Relaxed structures from a DFT study of interstitial As in HfZrO4 (P21)

They can include metastable forms and reference structures, such as a clean host or a free molecule. Learned potentials proposed many of the starting structures, and made any amorphous part.

A periodic cell (AsHf32O128Zr32, charge +4, atomic moments summing to 0.9 μB), relaxed in r2SCAN:
193
Lattice="10.1016 -10.1551 -0.0009 -10.1016 -10.1551 0.0009 -10.097 0 -10.5312" pbc="T T T"
Hf -9.236 -15.165 -10.365
Hf -19.117 -10.21 -10.36
Hf -8.887 -10.16 -10.36
Hf -13.938 -10.129 -10.371
Hf -3.85 -10.111 -10.356
Hf -8.91 -5.07 -10.359
Hf -13.972 -15.203 -10.339
Hf -13.669 -5.258 -10.273
O -7.77 -16.801 -9.896
As -6.455 -15.413 -9.908
O -7.875 -11.961 -9.83
O -12.953 -11.91 -9.84
O -2.82 -11.897 -9.815
O -7.9 -6.872 -9.822
O -2.83 -6.853 -9.805
O -7.888 -1.76 -9.812
O -12.842 -6.957 -9.714
O -5.257 -13.998 -9.545
O -10.363 -13.91 -9.264
O -10.277 -8.889 -9.342
O -5.236 -8.877 -9.328
O -0.165 -8.868 -9.302
O -15.251 -8.8 -9.344
O -10.274 -3.79 -9.334
O -5.245 -3.765 -9.326
O -15.33 -11.365 -9.158
O -5.215 -11.441 -9.167
O -10.253 -16.484 -9.113
O -10.254 -11.411 -9.134
O -0.162 -11.409 -9.123
O -10.265 -6.339 -9.105
O -5.216 -6.326 -9.084
O -7.736 -19.303 -8.905
O -4.863 -16.304 -8.684
O -7.914 -14.569 -8.63
O -13.002 -14.499 -8.586
O -2.819 -14.45 -8.64
O -12.95 -9.477 -8.627
O -7.933 -9.452 -8.616
O -2.867 -9.406 -8.624
O -7.938 -4.367 -8.601
Zr -13.981 -12.66 -8.059
Zr -3.811 -12.667 -8.071
Zr -8.891 -7.604 -8.054
Zr -8.89 -2.548 -8.06
Zr -8.945 -17.741 -8.011
Zr -8.894 -12.654 -8.044
Zr -3.864 -7.589 -8.047
Zr -13.865 -7.699 -7.903
Zr -6.221 -10.143 -7.754
Zr -11.329 -15.196 -7.678
Zr -11.251 -10.159 -7.732
Zr -16.323 -10.131 -7.745
Zr -1.184 -10.133 -7.738
Zr -6.226 -5.059 -7.718
Zr -11.221 -5.049 -7.696
Zr -6.206 -15.308 -7.336
O -12.245 -11.976 -7.186
O -7.187 -11.989 -7.182
O -2.172 -11.953 -7.179
O -7.197 -6.906 -7.175
O -2.157 -6.881 -7.16
O -7.212 -1.767 -7.201
O -7.228 -17.084 -7.123
O -12.25 -6.814 -7.112
O -9.9 -13.957 -6.657
O -9.924 -8.874 -6.668
O -4.851 -8.895 -6.699
O 0.221 -8.874 -6.701
O -9.902 -3.791 -6.651
O -4.858 -3.798 -6.684
O -4.81 -13.96 -6.63
O -15.013 -8.901 -6.646
O -14.947 -11.408 -6.493
O -9.884 -11.419 -6.481
O -4.835 -11.425 -6.511
O 0.187 -11.41 -6.473
O -9.9 -16.493 -6.444
O -4.869 -6.351 -6.388
O -9.869 -6.33 -6.444
O -4.928 -16.538 -6.191
O -2.179 -14.47 -5.952
O -7.247 -9.399 -6.003
O -2.168 -9.395 -5.991
O 2.805 -9.427 -6.044
O -12.356 -9.322 -6.02
O -7.27 -4.286 -5.976
O -7.296 -14.416 -5.87
O -2.192 -4.323 -5.945
Hf -11.265 -12.675 -5.435
Hf -6.192 -12.655 -5.412
Hf -1.161 -12.691 -5.427
Hf -6.232 -7.651 -5.44
Hf -11.253 -7.592 -5.412
Hf -1.144 -7.614 -5.433
Hf -6.207 -2.529 -5.448
Hf -6.276 -17.85 -5.317
Hf -3.838 -10.182 -5.174
Hf -13.954 -10.167 -5.091
Hf 1.176 -10.171 -5.103
Hf -8.924 -10.149 -5.113
Hf -8.912 -5.053 -5.09
Hf -3.854 -5.087 -5.078
Hf -8.976 -15.216 -5.042
Hf -3.821 -15.225 -5.017
O -2.834 -11.962 -4.572
O 2.206 -11.943 -4.562
O -2.832 -1.769 -4.578
O -2.802 -16.989 -4.502
O -7.854 -11.9 -4.549
O -2.789 -6.887 -4.533
O -7.81 -6.777 -4.52
O 2.183 -6.846 -4.543
O -10.288 -8.882 -4.077
O -5.193 -8.923 -4.128
O -0.176 -8.885 -4.072
O 4.882 -8.91 -4.051
O -5.258 -3.86 -4.143
O -5.242 -13.961 -4.041
O -0.18 -13.946 -4.048
O -0.209 -3.789 -4.05
O -0.149 -16.487 -3.854
O -10.256 -11.418 -3.883
O -5.192 -11.436 -3.921
O -0.172 -11.418 -3.87
O 4.863 -11.447 -3.877
O -0.21 -6.342 -3.827
O -5.22 -16.518 -3.725
O -5.109 -6.389 -3.692
O -2.871 -19.589 -3.357
O -2.84 -9.486 -3.404
O -7.912 -9.401 -3.416
O 2.208 -9.389 -3.398
O -2.881 -4.33 -3.355
O -7.97 -14.547 -3.31
O -2.879 -14.494 -3.299
O 2.16 -14.488 -3.292
Zr -3.737 -7.752 -2.856
Zr -3.851 -17.755 -2.756
Zr -8.895 -12.702 -2.797
Zr -3.861 -12.667 -2.786
Zr 1.181 -12.653 -2.813
Zr -8.924 -7.621 -2.817
Zr 1.202 -7.584 -2.789
Zr -3.868 -2.545 -2.815
Zr -6.231 -10.201 -2.609
Zr -6.264 -5.13 -2.569
Zr -1.193 -15.225 -2.474
Zr -11.284 -10.163 -2.5
Zr -1.126 -10.165 -2.475
Zr 3.888 -10.11 -2.49
Zr -1.188 -5.023 -2.461
Zr -6.224 -15.2 -2.427
O -7.143 -12.066 -1.988
O -2.156 -17.035 -1.893
O -2.148 -11.962 -1.917
O 2.873 -11.93 -1.917
O -7.226 -7.024 -1.915
O 2.872 -6.884 -1.883
O -2.156 -1.814 -1.931
O -2.424 -6.679 -1.719
O -5.06 -3.744 -1.57
O -4.837 -13.924 -1.375
O 0.18 -13.937 -1.382
O -9.907 -8.891 -1.398
O 0.191 -8.877 -1.411
O 5.235 -8.852 -1.394
O -4.971 -8.775 -1.442
O 0.184 -3.802 -1.397
O 0.165 -16.505 -1.178
O -9.898 -11.433 -1.219
O -4.833 -11.35 -1.244
O 0.196 -11.406 -1.206
O 5.299 -11.357 -1.239
O 0.14 -6.34 -1.203
O -4.863 -16.471 -1.134
O -7.327 -9.681 -0.856
O -2.247 -9.319 -0.797
O -2.162 -14.485 -0.665
O 2.872 -9.422 -0.711
O 7.912 -9.397 -0.717
O 2.856 -4.305 -0.67
O -2.204 -4.228 -0.719
O 2.76 -14.511 -0.62
O -5.375 -6.099 -0.583
Hf 3.936 -12.516 -0.256
Hf -1.216 -17.797 -0.17
Hf -6.209 -12.655 -0.18
Hf -1.206 -12.646 -0.167
Hf -6.476 -8.071 -0.174
Hf -1.101 -7.64 -0.157
Hf 3.884 -7.596 -0.152
Hf -1.167 -2.513 -0.172

A periodic cell (AsHf16O64Zr16, charge -1), relaxed in r2SCAN:
97
Lattice="-0.0046 0 10.5321 10.0993 0 5.2652 -0.0023 10.1551 5.266" pbc="T T T"
O 1.719 0.122 2.16
Zr 3.787 0.074 2.626
Zr 1.385 2.262 2.932
O 2.78 3.597 3.567
O 5.111 1.336 3.795
O 0.178 6.352 3.842
O 0.037 1.217 4.007
O 0.161 3.79 4.101
O 2.623 1.053 4.374
O 7.817 0.798 4.54
O 2.851 5.933 4.567
Hf 3.914 2.668 5.086
Hf 6.167 0.043 5.388
Hf 1.198 5.116 5.417
Hf 1.092 0.021 5.457
O 7.151 3.241 5.904
O 2.122 8.301 5.875
O 2.208 3.337 6.021
O 4.783 1.312 6.397
O 4.844 6.404 6.446
O 9.641 1.262 6.558
O 4.858 3.879 6.62
O 2.139 0.707 7.157
O 7.078 0.659 7.191
O 2.145 5.834 7.188
O 7.171 5.784 7.194
Zr 1.214 2.582 7.728
Zr 6.229 2.578 7.682
Zr 6.186 7.645 7.74
Zr 1.176 7.777 7.669
Zr 3.844 0.016 8.036
Zr 8.855 0.034 8.016
Zr 8.901 5.075 8.047
Zr 3.814 5.091 8.057
O 3.035 3.175 8.514
O 7.935 3.232 8.587
O 2.92 8.335 8.586
O 7.922 8.335 8.589
O 5.246 1.268 9.045
O 0.129 1.287 9.133
O 0.149 6.417 9.094
O 5.197 6.381 9.124
O 5.329 3.841 9.297
O 0.14 8.906 9.311
O 5.199 8.965 9.258
O 0.359 3.824 9.356
O 7.859 0.794 9.808
O 7.872 5.83 9.831
O 2.816 5.851 9.815
O 2.965 0.485 9.885
Hf 4.119 2.438 10.338
Hf 8.892 7.622 10.339
Hf 3.847 7.659 10.317
Hf 8.886 2.58 10.398
Hf 1.097 0.058 10.718
Hf 6.196 5.125 10.696
Hf 1.062 5.332 10.704
As 1.775 2.826 11.024
O 2.155 8.402 11.177
O 7.174 8.364 11.171
O 7.258 3.361 11.26
O 5.179 1.247 11.623
O 4.833 6.396 11.712
O 9.905 6.371 11.701
O 9.909 1.345 11.768
O 9.774 8.874 11.847
O 4.89 3.856 11.925
O 4.806 8.924 11.865
O 9.934 3.855 11.961
O 3.099 2.029 12.206
O 7.299 0.738 12.439
O 2.131 5.867 12.412
O 7.21 5.851 12.446
Zr 6.187 7.682 12.943
Zr 6.272 2.561 13.002
Zr 1.149 7.69 13.019
Zr 8.904 5.141 13.282
Zr 3.852 5.177 13.327
Zr 8.905 0.044 13.351
O 2.924 8.291 13.781
O 7.998 3.301 13.868
O 7.874 8.356 13.869
O 5.239 6.392 14.382
O 5.271 3.871 14.548
O 5.254 8.902 14.528
O 0.188 8.907 14.585
O 7.912 5.838 15.092
Hf 3.85 7.68 15.597
Hf 8.885 7.661 15.583
Hf 8.91 2.594 15.661
Hf 6.3 10.086 15.896
Hf 6.215 5.138 15.957
O 7.219 8.328 16.506
O 9.628 4.043 17.005
O 9.858 6.524 17.024
O 4.814 8.922 17.153
O 9.888 8.979 17.181

A periodic cell (AsHf32O128Zr32, charge +1), relaxed in r2SCAN:
193
Lattice="10.1016 -10.1551 -0.0009 -10.1016 -10.1551 0.0009 -10.097 0 -10.5312" pbc="T T T"
Hf -13.954 -15.277 -10.36
Hf -13.864 -10.202 -10.399
Hf -3.888 -10.153 -10.353
Hf -19.302 -10.079 -10.408
Hf -8.941 -5.087 -10.352
Hf -8.915 -15.242 -10.342
Hf -8.925 -10.145 -10.349
Hf -13.978 -5.081 -10.347
O -7.829 -1.721 -9.853
O -7.906 -17.071 -9.788
O -2.857 -11.963 -9.827
O -12.833 -11.922 -9.823
O -7.885 -11.947 -9.833
O -12.962 -6.89 -9.805
O -7.911 -6.878 -9.823
O -2.874 -6.903 -9.819
O -15.313 -8.916 -9.399
O -5.23 -3.888 -9.362
O -10.277 -13.954 -9.326
O -5.234 -13.966 -9.331
O -15.188 -11.6 -9.299
O -10.312 -8.877 -9.317
O -5.265 -8.896 -9.312
O -0.379 -8.84 -9.325
O -10.3 -3.803 -9.323
O -0.195 -11.419 -9.16
O -10.276 -16.481 -9.098
O -5.246 -16.528 -9.127
O -10.233 -11.406 -9.131
O -5.238 -11.43 -9.117
O -5.238 -6.381 -9.107
O -10.293 -6.34 -9.131
Zr -16.741 -10.399 -8.958
O -12.969 -14.576 -8.613
O -7.932 -14.51 -8.611
O -2.893 -14.529 -8.605
O -13.011 -9.465 -8.593
O -2.948 -9.484 -8.574
O -7.951 -9.442 -8.593
O -7.955 -4.367 -8.633
O -8.32 -19.636 -8.511
Zr -13.884 -12.744 -8.052
Zr -8.905 -12.674 -8.059
Zr -3.868 -12.671 -8.059
Zr -13.969 -7.641 -8.063
Zr -8.932 -17.723 -7.976
Zr -8.929 -7.613 -8.049
Zr -3.884 -7.622 -8.031
Zr -8.947 -2.561 -8.046
Zr -11.267 -15.209 -7.707
Zr -6.224 -15.185 -7.729
Zr -11.271 -10.163 -7.721
Zr -6.239 -10.15 -7.728
Zr -1.217 -10.129 -7.721
Zr -11.297 -5.08 -7.734
Zr -6.246 -5.078 -7.737
O -7.151 -1.944 -7.341
O -12.116 -12.065 -7.24
O -7.194 -11.992 -7.186
O -2.146 -11.992 -7.19
O -12.28 -6.928 -7.188
O -7.233 -6.902 -7.167
O -2.172 -6.889 -7.172
O -7.224 -16.955 -7.147
O -4.854 -13.935 -6.664
O -9.922 -8.878 -6.655
O -4.895 -8.882 -6.652
O -4.882 -3.863 -6.693
O -9.927 -3.804 -6.678
O -9.891 -13.955 -6.65
O 0.075 -8.85 -6.627
As -6.211 -20.285 -6.474
O -4.834 -16.45 -6.477
O -14.582 -11.611 -6.461
O -4.85 -11.408 -6.459
O 0.203 -11.412 -6.47
O -4.87 -6.362 -6.451
O -9.928 -6.34 -6.459
O -4.843 -18.97 -6.436
O -9.914 -16.483 -6.424
O -9.861 -11.401 -6.447
O -2.185 -14.486 -5.974
O -12.288 -9.45 -5.951
O -2.24 -9.404 -5.954
O -7.267 -4.314 -5.969
O -2.211 -4.318 -5.953
O -7.236 -14.473 -5.948
O -7.257 -9.413 -5.939
O 2.582 -9 -5.856
Hf -6.171 -2.506 -5.472
Hf -11.25 -12.679 -5.431
Hf -6.221 -12.68 -5.429
Hf -1.178 -12.692 -5.442
Hf -11.293 -7.623 -5.428
Hf -6.234 -7.614 -5.425
Hf -1.21 -7.591 -5.424
Hf -6.207 -17.568 -5.348
Hf -8.932 -15.191 -5.075
Hf -3.847 -15.198 -5.098
Hf -8.926 -10.142 -5.074
Hf -3.901 -10.138 -5.09
Hf -8.923 -5.072 -5.104
Hf -3.893 -5.077 -5.1
Hf -13.952 -10.187 -5.009
Hf 1.051 -10.139 -5.034
O -2.862 -17.027 -4.562
O -2.856 -11.951 -4.577
O 2.201 -11.922 -4.599
O -7.888 -11.928 -4.547
O -7.917 -6.878 -4.549
O -2.888 -6.882 -4.55
O 2.232 -6.739 -4.458
O -2.755 -1.773 -4.481
O -5.232 -13.943 -4.074
O -0.179 -13.945 -4.08
O -5.262 -8.877 -4.057
O -5.246 -3.788 -4.079
O -10.301 -8.869 -4.048
O -0.248 -8.862 -4.026
O 4.774 -8.835 -3.977
O -0.198 -3.79 -4.048
O -0.198 -16.487 -3.861
O -5.2 -16.448 -3.85
O -5.241 -11.406 -3.862
O -0.208 -11.413 -3.869
O -5.257 -6.34 -3.85
O -0.193 -6.338 -3.852
O -10.26 -11.404 -3.848
O 4.93 -11.432 -3.807
O -2.862 -14.498 -3.359
O -2.908 -19.567 -3.324
O -7.942 -14.466 -3.335
O 2.156 -14.533 -3.342
O -2.916 -9.463 -3.317
O 2.091 -9.483 -3.294
O -7.954 -9.445 -3.255
O -2.906 -4.391 -3.334
Zr -3.89 -17.752 -2.769
Zr -8.922 -12.671 -2.792
Zr -3.84 -12.672 -2.827
Zr 1.208 -12.677 -2.82
Zr -8.935 -7.578 -2.807
Zr -3.884 -7.611 -2.789
Zr 1.172 -7.604 -2.767
Zr -3.86 -2.553 -2.77
Zr -6.269 -15.243 -2.491
Zr -1.169 -15.202 -2.468
Zr -11.322 -10.157 -2.487
Zr -6.227 -10.175 -2.472
Zr -1.185 -10.136 -2.454
Zr 3.856 -10.14 -2.451
Zr -6.237 -5.058 -2.472
Zr -1.192 -5.071 -2.469
O -2.182 -17.028 -1.918
O -7.193 -12.006 -1.92
O -2.143 -11.974 -1.918
O 2.909 -12.021 -1.932
O -7.216 -6.936 -1.895
O -2.166 -6.91 -1.908
O 2.891 -6.921 -1.909
O -2.166 -1.828 -1.897
O -4.863 -13.995 -1.449
O 0.209 -13.955 -1.411
O -9.955 -8.862 -1.401
O -4.929 -8.89 -1.413
O 0.177 -8.868 -1.372
O 5.238 -8.886 -1.369
O -4.872 -3.816 -1.396
O 0.176 -3.803 -1.393
O -4.815 -11.442 -1.252
O -4.875 -16.507 -1.191
O 0.195 -16.489 -1.195
O -9.939 -11.424 -1.209
O 0.218 -11.406 -1.215
O 5.236 -11.425 -1.176
O -4.846 -6.338 -1.202
O 0.192 -6.34 -1.199
O -2.192 -14.49 -0.697
O 2.864 -14.53 -0.686
O -2.182 -9.384 -0.709
O 2.854 -9.419 -0.687
O 7.889 -9.415 -0.707
O 2.837 -4.368 -0.721
O -2.211 -4.346 -0.692
O -7.262 -9.5 -0.436
Hf -6.152 -12.831 -0.279
Hf -1.217 -17.722 -0.177
Hf -1.113 -12.697 -0.179
Hf 3.876 -12.697 -0.162
Hf -6.215 -7.558 -0.174
Hf -1.166 -7.594 -0.158
Hf -1.205 -2.558 -0.165
Hf 3.873 -7.624 -0.144

A periodic cell (AsHf16O64Zr16, charge +1), relaxed in r2SCAN:
97
Lattice="-0.0046 0 10.5321 10.0993 0 5.2652 -0.0023 10.1551 5.266" pbc="T T T"
O 2.167 0.73 1.927
Zr 1.209 2.574 2.475
Zr 3.898 0.079 2.787
O 2.99 3.267 3.264
O 0.163 1.282 3.815
O 5.19 1.423 3.887
O 0.228 6.323 3.874
O 0.22 3.805 4.07
O 2.867 0.806 4.557
O 2.825 5.863 4.571
Hf 3.848 2.621 5.145
Hf 1.159 5.087 5.449
Hf 6.171 0.07 5.454
O 2.161 3.295 5.957
O 7.26 3.344 6.004
O 2.198 8.363 5.963
O 4.833 1.339 6.486
O 9.884 1.283 6.465
O 4.852 6.426 6.498
O 4.864 3.872 6.665
O 7.226 0.754 7.147
O 2.151 0.666 7.198
O 2.166 5.803 7.179
O 7.205 5.806 7.233
Zr 1.156 2.502 7.723
Zr 6.232 2.615 7.736
Zr 1.216 7.649 7.723
Zr 6.327 7.77 7.681
Zr 8.927 0.018 8.047
Zr 3.873 0.041 8.052
Zr 8.923 5.119 8.078
Zr 3.899 5.163 8.051
O 2.869 3.268 8.572
O 7.954 3.25 8.636
O 8.155 8.085 8.585
O 2.907 8.398 8.602
O 5.237 1.323 9.126
O 0.194 6.343 9.1
O 5.279 6.444 9.124
O 0.244 1.243 9.182
O 0.133 3.806 9.307
O 5.253 3.871 9.273
O 0.214 8.893 9.283
O 5.277 8.996 9.29
O 2.902 0.711 9.84
O 2.865 5.856 9.817
O 7.888 0.737 9.915
O 7.958 5.76 9.892
Hf 3.842 2.586 10.281
Hf 3.919 7.672 10.317
Hf 8.912 2.559 10.36
Hf 8.951 7.583 10.399
Hf 1.177 5.066 10.641
Hf 1.232 10.136 10.619
Hf 1.201 0.036 10.725
Hf 6.204 5.157 10.652
O 2.11 3.21 11.157
O 2.248 8.342 11.219
O 7.269 8.428 11.171
O 7.156 3.326 11.276
O 10.028 1.224 11.619
O 4.616 4.034 11.736
O 4.852 6.467 11.748
O 4.896 1.386 11.765
O 9.906 6.337 11.754
O 9.855 3.768 11.946
O 9.932 8.908 11.918
O 4.888 8.971 11.892
O 2.114 5.736 12.42
O 7.153 5.815 12.455
Zr 5.723 2.938 13.022
Zr 1.256 7.548 12.967
Zr 6.236 7.687 12.976
As 7.681 1.598 13.167
Zr 8.887 5.111 13.305
Zr 3.81 5.289 13.372
O 2.962 8.261 13.823
O 7.979 8.327 13.81
O 7.776 3.38 13.993
O 5.251 6.462 14.419
O 0.316 8.836 14.614
O 5.256 8.96 14.551
O 5.128 4.022 14.675
O 7.811 0.869 14.957
O 7.938 5.789 15.075
Hf 8.94 7.574 15.567
Hf 3.893 7.683 15.648
Hf 8.96 2.618 15.717
Hf 6.181 10.138 15.935
Hf 6.252 5.195 16.019
O 7.136 8.11 16.298
O 9.91 6.317 16.965
O 9.99 8.79 17.094
O 4.798 8.959 17.13
O 9.913 3.82 17.213
O 7.152 9.959 17.835
Zr 9.201 9.876 18.561

A periodic cell (AsHf32O128Zr32, charge +3), relaxed in r2SCAN:
193
Lattice="10.1016 -10.1551 -0.0009 -10.1016 -10.1551 0.0009 -10.097 0 -10.5312" pbc="T T T"
Hf -9.31 -15.256 -10.417
Hf -13.978 -10.164 -10.369
Hf -19.042 -10.149 -10.357
Hf -8.927 -10.14 -10.354
Hf -13.819 -5.186 -10.376
Hf -8.928 -5.073 -10.351
Hf -13.988 -15.237 -10.346
Hf -3.862 -10.132 -10.341
As -6.605 -15.31 -10.089
O -7.995 -17.115 -9.92
O -12.965 -11.954 -9.825
O -2.851 -11.962 -9.826
O -7.897 -11.93 -9.78
O -12.909 -6.896 -9.811
O -7.907 -6.878 -9.823
O -2.881 -6.913 -9.829
O -7.899 -1.782 -9.83
O -5.442 -14.023 -9.405
O -10.288 -13.913 -9.269
O -15.332 -8.867 -9.349
O -10.295 -8.876 -9.321
O -5.25 -8.895 -9.312
O -0.199 -8.873 -9.315
O -10.314 -3.798 -9.325
O -5.247 -3.8 -9.317
O -10.362 -16.487 -9.139
O -15.336 -11.413 -9.126
O -10.292 -11.399 -9.123
O -5.219 -11.445 -9.144
O -0.183 -11.411 -9.134
O -10.285 -6.336 -9.12
O -5.239 -6.346 -9.11
O -5.119 -16.472 -8.916
O -7.777 -14.85 -8.765
O -7.933 -19.58 -8.618
O -12.998 -14.53 -8.589
O -2.935 -14.502 -8.62
O -12.994 -9.465 -8.612
O -7.952 -9.452 -8.595
O -2.881 -9.452 -8.607
O -7.949 -4.365 -8.602
Zr -8.916 -17.761 -8.068
Zr -13.978 -12.682 -8.051
Zr -8.916 -7.599 -8.058
Zr -3.874 -7.606 -8.05
Zr -8.916 -2.53 -8.065
Zr -3.801 -12.66 -8.042
Zr -8.953 -12.593 -8.025
Zr -13.928 -7.681 -7.99
Zr -11.323 -15.214 -7.678
Zr -16.344 -10.158 -7.734
Zr -11.287 -10.126 -7.727
Zr -6.238 -10.145 -7.734
Zr -1.16 -10.127 -7.729
Zr -11.273 -5.059 -7.72
Zr -6.236 -5.068 -7.726
Zr -6.14 -15.318 -7.367
O -12.245 -11.984 -7.178
O -7.198 -12.026 -7.187
O -2.158 -11.977 -7.181
O -12.267 -6.883 -7.163
O -7.209 -6.911 -7.181
O -2.161 -6.897 -7.171
O -7.209 -1.833 -7.183
O -7.206 -17.114 -7.121
O -9.87 -13.957 -6.679
O -14.987 -8.904 -6.653
O -9.922 -8.875 -6.655
O -4.866 -8.893 -6.675
O 0.205 -8.875 -6.669
O -9.919 -3.799 -6.667
O -4.86 -3.811 -6.665
O -4.804 -13.958 -6.603
O -9.902 -16.495 -6.472
O -14.951 -11.432 -6.464
O -9.882 -11.409 -6.487
O -4.851 -11.419 -6.478
O 0.187 -11.417 -6.462
O -4.852 -6.351 -6.462
O -9.907 -6.33 -6.464
O -4.86 -16.544 -6.305
O -2.187 -14.493 -5.952
O -12.321 -9.389 -5.975
O -7.243 -9.43 -5.976
O -2.186 -9.411 -5.972
O -7.25 -4.332 -5.956
O -7.278 -14.464 -5.934
O 2.853 -9.464 -5.945
O -2.177 -4.326 -5.938
Hf -6.263 -17.851 -5.352
Hf -11.27 -12.676 -5.429
Hf -6.204 -12.653 -5.401
Hf -1.163 -12.692 -5.416
Hf -11.264 -7.603 -5.423
Hf -6.219 -7.631 -5.448
Hf -1.161 -7.625 -5.434
Hf -6.228 -2.535 -5.436
Hf -8.965 -15.238 -5.061
Hf -13.967 -10.179 -5.086
Hf -3.858 -10.153 -5.109
Hf 1.163 -10.166 -5.085
Hf -8.919 -10.141 -5.09
Hf -8.923 -5.075 -5.101
Hf -3.865 -5.088 -5.111
Hf -3.833 -15.225 -5.018
O -2.851 -11.966 -4.562
O -7.885 -11.931 -4.557
O -7.881 -6.862 -4.558
O -2.83 -6.878 -4.562
O -2.844 -1.813 -4.554
O -2.809 -16.995 -4.515
O 2.191 -11.964 -4.545
O 2.198 -6.86 -4.542
O -0.188 -13.965 -4.064
O -10.294 -8.881 -4.065
O -5.23 -8.891 -4.081
O -0.194 -8.886 -4.055
O -5.235 -3.823 -4.09
O -0.211 -3.804 -4.063
O -5.264 -13.96 -4.041
O 4.876 -8.91 -4.047
O -0.163 -16.505 -3.865
O -10.276 -11.423 -3.884
O -5.228 -11.423 -3.883
O 4.867 -11.443 -3.856
O -5.211 -6.359 -3.886
O -0.18 -6.341 -3.868
O -5.226 -16.515 -3.797
O -0.183 -11.43 -3.848
O -7.938 -9.428 -3.361
O 2.179 -9.415 -3.357
O -2.885 -19.613 -3.344
O -7.961 -14.534 -3.332
O -2.908 -14.5 -3.304
O 2.175 -14.515 -3.323
O -2.883 -9.469 -3.347
O -2.918 -4.396 -3.317
Zr -3.878 -17.772 -2.769
Zr -8.913 -12.693 -2.789
Zr -3.89 -12.667 -2.78
Zr 1.174 -12.686 -2.798
Zr -8.921 -7.625 -2.811
Zr -3.821 -7.629 -2.812
Zr 1.186 -7.604 -2.785
Zr -3.864 -2.554 -2.795
Zr -6.199 -5.116 -2.6
Zr -1.227 -15.257 -2.508
Zr -11.281 -10.166 -2.486
Zr -6.243 -10.179 -2.508
Zr -1.176 -10.146 -2.46
Zr 3.879 -10.11 -2.487
Zr -1.17 -5.073 -2.479
Zr -6.236 -15.23 -2.443
O -2.191 -17.072 -1.908
O -7.2 -12.005 -1.932
O -2.171 -11.982 -1.905
O 2.876 -11.919 -1.917
O -7.201 -6.878 -1.943
O -2.124 -6.912 -1.916
O 2.893 -6.928 -1.904
O -2.152 -1.855 -1.928
O -4.857 -13.963 -1.384
O 0.097 -13.975 -1.422
O -9.927 -8.897 -1.407
O -4.89 -8.921 -1.436
O 0.197 -8.892 -1.39
O 5.235 -8.872 -1.382
O -5.022 -3.804 -1.399
O 0.176 -3.804 -1.398
O -4.87 -16.495 -1.167
O 0.113 -16.542 -1.236
O -9.898 -11.421 -1.204
O -4.863 -11.427 -1.205
O 0.197 -11.436 -1.186
O 5.289 -11.38 -1.229
O -4.751 -6.414 -1.24
O 0.21 -6.338 -1.202
O -2.171 -14.532 -0.652
O 2.565 -14.285 -0.689
O -7.266 -9.43 -0.742
O -2.206 -9.409 -0.703
O 2.873 -9.448 -0.683
O 7.902 -9.445 -0.706
O -2.197 -4.327 -0.71
O 2.846 -4.335 -0.688
Hf -6.217 -7.732 -0.257
Hf -1.242 -17.835 -0.174
Hf -6.229 -12.697 -0.16
Hf -1.219 -12.663 -0.176
Hf 3.882 -12.473 -0.222
Hf -1.13 -7.626 -0.177
Hf -1.154 -2.517 -0.173
Hf 3.874 -7.615 -0.149

A periodic cell (AsHf16O64Zr16, charge +3), relaxed in r2SCAN:
97
Lattice="-0.0046 0 10.5321 10.0993 0 5.2652 -0.0023 10.1551 5.266" pbc="T T T"
O 2.416 0.952 1.9
Zr 1.178 2.788 2.349
O 2.879 3.276 3.371
O 0.321 1.234 3.706
O 5.197 1.322 3.891
O 0.134 6.306 3.875
O 0.171 3.783 4.006
O 2.659 0.417 4.417
O 2.801 5.873 4.51
O 7.89 0.743 4.596
Hf 3.909 2.644 5.11
Hf 6.195 0.025 5.444
Hf 1.158 5.039 5.386
O 2.173 3.235 5.931
O 7.215 3.269 5.933
O 2.213 8.422 5.957
O 4.782 1.29 6.433
O 10.017 1.281 6.431
O 4.843 6.358 6.449
O 4.827 3.84 6.608
O 2.151 5.76 7.114
O 7.193 5.782 7.142
O 7.141 0.749 7.181
O 2.183 0.75 7.221
Zr 1.183 7.526 7.638
Zr 1.161 2.591 7.737
Zr 6.203 2.606 7.705
Zr 6.269 7.574 7.717
Zr 4.219 10.14 7.959
Zr 3.904 0.022 8.081
Zr 3.861 5.121 8.056
Zr 8.872 5.09 8.052
As 1.496 10.115 8.357
O 2.987 8.274 8.507
O 7.925 3.245 8.59
O 2.888 3.28 8.581
O 7.917 8.311 8.635
O 0.164 1.26 9.093
O 5.251 1.295 9.107
O 0.154 6.373 9.085
O 5.225 6.371 9.132
O 0.189 3.825 9.288
O 5.233 3.838 9.287
O 5.297 8.917 9.29
O 0.085 8.94 9.529
O 2.842 0.771 9.824
O 7.955 0.759 9.793
O 7.852 5.816 9.799
O 2.815 5.875 9.781
Hf 3.869 2.559 10.323
Hf 3.854 7.64 10.33
Hf 8.886 2.559 10.351
Hf 8.878 7.601 10.372
Hf 6.279 0.009 10.638
Hf 1.139 5.136 10.63
Hf 6.182 5.101 10.678
Hf 1.084 10.029 11.076
O 2.191 3.347 11.168
O 7.252 3.29 11.213
O 2.178 8.27 11.296
O 7.234 8.415 11.265
O 4.914 1.284 11.674
O 9.83 1.261 11.746
O 9.902 6.316 11.699
O 4.805 6.364 11.714
O 4.853 3.812 11.9
O 9.9 3.803 11.889
O 9.834 8.826 11.907
O 4.834 8.908 11.896
O 7.179 5.8 12.419
O 7.137 0.69 12.479
O 2.09 5.676 12.46
Zr 6.243 2.593 12.969
Zr 6.174 7.614 12.967
Zr 1.204 7.517 13.092
Zr 8.735 10.067 13.25
Zr 3.857 5.089 13.304
Zr 8.889 5.084 13.289
Zr 8.835 0 13.371
O 7.947 3.235 13.851
O 7.888 8.317 13.878
O 2.878 8.366 13.884
O 5.206 6.361 14.382
O 5.241 3.842 14.555
O 0.163 8.858 14.637
O 5.246 8.905 14.57
O 7.885 5.807 15.061
Hf 8.917 2.547 15.61
Hf 3.865 7.622 15.604
Hf 8.886 7.566 15.653
Hf 1.14 10.143 15.844
Hf 6.208 5.096 15.925
O 7.293 8.395 16.511
O 9.891 6.357 16.991
O 9.841 3.858 17.114
O 4.948 8.868 17.131
O 9.927 8.837 17.382
